Relaxed crystal structures

NiSe2I2Br4 (P-1), relaxed in r2SCAN+rVV10:
{"group": "P-1", "cell": {"a": 5.123, "b": 6.747, "c": 8.994, "alpha": 106.99, "beta": 95.46, "gamma": 100.72}, "sites": [["Ni", "1a", 0, 0, 0], ["Se", "2i", 0.3187, 0.2317, 0.201], ["I", "2i", 0.0618, 0.5295, 0.227], ["Br", "2i", 0.2844, 0.164, 0.4418], ["Br", "2i", 0.2985, 0.1315, 0.8575]]}

AlSeI (P21/m), relaxed in r2SCAN+rVV10:
{"group": "P2_1/m", "cell": {"a": 6.003, "b": 3.903, "c": 8.323, "beta": 92}, "sites": [["Al", "2e", 0.027, 0.25, 0.8526], ["Se", "2e", 0.2159, 0.25, 0.1189], ["I", "2e", 0.278, 0.25, 0.6237]]}

Cs3SeI (Pnma), relaxed in r2SCAN+rVV10:
{"group": "Pnma", "cell": {"a": 9.777, "b": 12.583, "c": 9.038}, "sites": [["Se", "4b", 0, 0, 0.5], ["I", "4c", 0.0817, 0.25, 0.967], ["Cs", "4c", 0.433, 0.25, 0.1419], ["Cs", "8d", 0.3022, 0.066, 0.6913]]}

Cs5SeI3 (P63/mcm), relaxed in r2SCAN+rVV10:
{"group": "P6_3/mcm", "cell": {"a": 10.738, "c": 9.507}, "sites": [["Cs", "4d", "1/3", "2/3", 0], ["Cs", "6g", 0.2251, 0, 0.25], ["I", "6g", 0.578, 0, 0.25], ["Se", "2b", 0, 0, 0]]}

Cs5AuSeI2 (P4/nmm), relaxed in r2SCAN+rVV10:
{"group": "P4/nmm", "origin": 2, "cell": {"a": 6.131, "c": 21.781}, "sites": [["Cs", "2a", 0.75, 0.25, 0], ["Cs", "4f", 0.75, 0.25, 0.1898], ["Cs", "4f", 0.75, 0.25, 0.4047], ["Se", "2c", 0.25, 0.25, 0.0924], ["I", "2c", 0.25, 0.25, 0.302], ["I", "2c", 0.25, 0.25, 0.7069], ["Au", "2c", 0.25, 0.25, 0.5014]]}

Cs5SeI3 (P4/mmm), relaxed in r2SCAN+rVV10:
{"group": "P4/mmm", "cell": {"a": 6.177, "c": 22.752}, "sites": [["Cs", "2f", 0, 0.5, 0], ["Cs", "4i", 0, 0.5, 0.1923], ["Cs", "4i", 0, 0.5, 0.3976], ["Se", "2g", 0, 0, 0.0988], ["I", "2g", 0, 0, 0.299], ["I", "2h", 0.5, 0.5, 0.2907], ["I", "1b", 0, 0, 0.5], ["I", "1d", 0.5, 0.5, 0.5]]}

Cs5SeI3 (P63cm), relaxed in r2SCAN+rVV10:
{"group": "P6_3cm", "cell": {"a": 10.669, "c": 9.438}, "sites": [["Cs", "4b", "1/3", "2/3", 0], ["Cs", "6c", 0.2281, 0, 0.1702], ["Se", "2a", 0, 0, 0.4204], ["I", "6c", 0.4216, 0, 0.7574]]}

Cs6PtSeI2 (P4/nmm), relaxed in r2SCAN+rVV10:
{"group": "P4/nmm", "origin": 2, "cell": {"a": 6.041, "c": 25.467}, "sites": [["Cs", "2a", 0.75, 0.25, 0], ["Cs", "4f", 0.75, 0.25, 0.1594], ["Cs", "4f", 0.75, 0.25, 0.3141], ["Cs", "2b", 0.75, 0.25, 0.5], ["Se", "2c", 0.25, 0.25, 0.0804], ["Pt", "2c", 0.25, 0.25, 0.7661], ["I", "2c", 0.25, 0.25, 0.4032], ["I", "2c", 0.25, 0.25, 0.5898]]}

Cs6PtSeI2 (P4mm), relaxed in r2SCAN+rVV10:
{"group": "P4mm", "cell": {"a": 6.034, "c": 25.536}, "sites": [["Cs", "2c", 0.5, 0, 0], ["Cs", "2c", 0.5, 0, 0.1594], ["Cs", "2c", 0.5, 0, 0.3233], ["Cs", "2c", 0.5, 0, 0.5095], ["Cs", "2c", 0.5, 0, 0.6951], ["Cs", "2c", 0.5, 0, 0.849], ["Se", "1a", 0, 0, 0.0793], ["Se", "1b", 0.5, 0.5, 0.2397], ["I", "1b", 0.5, 0.5, 0.4201], ["I", "1a", 0, 0, 0.4127], ["I", "1a", 0, 0, 0.5991], ["I", "1b", 0.5, 0.5, 0.6062], ["Pt", "1a", 0, 0, 0.7749], ["Pt", "1b", 0.5, 0.5, 0.9245]]}

Cs6PtSeI2 (P21/m), relaxed in r2SCAN+rVV10:
{"group": "P2_1/m", "cell": {"a": 9.273, "b": 5.021, "c": 20.115, "beta": 89.67}, "sites": [["Pt", "2e", 0.1327, 0.25, 0.1991], ["Se", "2e", 0.6283, 0.25, 0.3002], ["I", "2e", 0.7988, 0.25, 0.5393], ["I", "2e", 0.2931, 0.25, 0.96], ["Cs", "2e", -0.0071, 0.25, 0.3608], ["Cs", "2e", 0.4808, 0.25, 0.1354], ["Cs", "2e", 0.3888, 0.25, 0.5764], ["Cs", "2e", 0.8824, 0.25, 0.9192], ["Cs", "2e", 0.6655, 0.25, 0.7201], ["Cs", "2e", 0.1562, 0.25, 0.7818]]}

Cs6PtSeI2 (P4mm), relaxed in r2SCAN+rVV10:
{"group": "P4mm", "cell": {"a": 5.331, "c": 16.49}, "sites": [["Cs", "2c", 0.5, 0, 0], ["Se", "1a", 0, 0, 0.1391], ["Cs", "1b", 0.5, 0.5, 0.1911], ["Cs", "1a", 0, 0, 0.3702], ["I", "1b", 0.5, 0.5, 0.412], ["I", "1a", 0, 0, 0.6028], ["Cs", "1b", 0.5, 0.5, 0.6433], ["Cs", "1a", 0, 0, 0.8203], ["Pt", "1b", 0.5, 0.5, 0.8739]]}
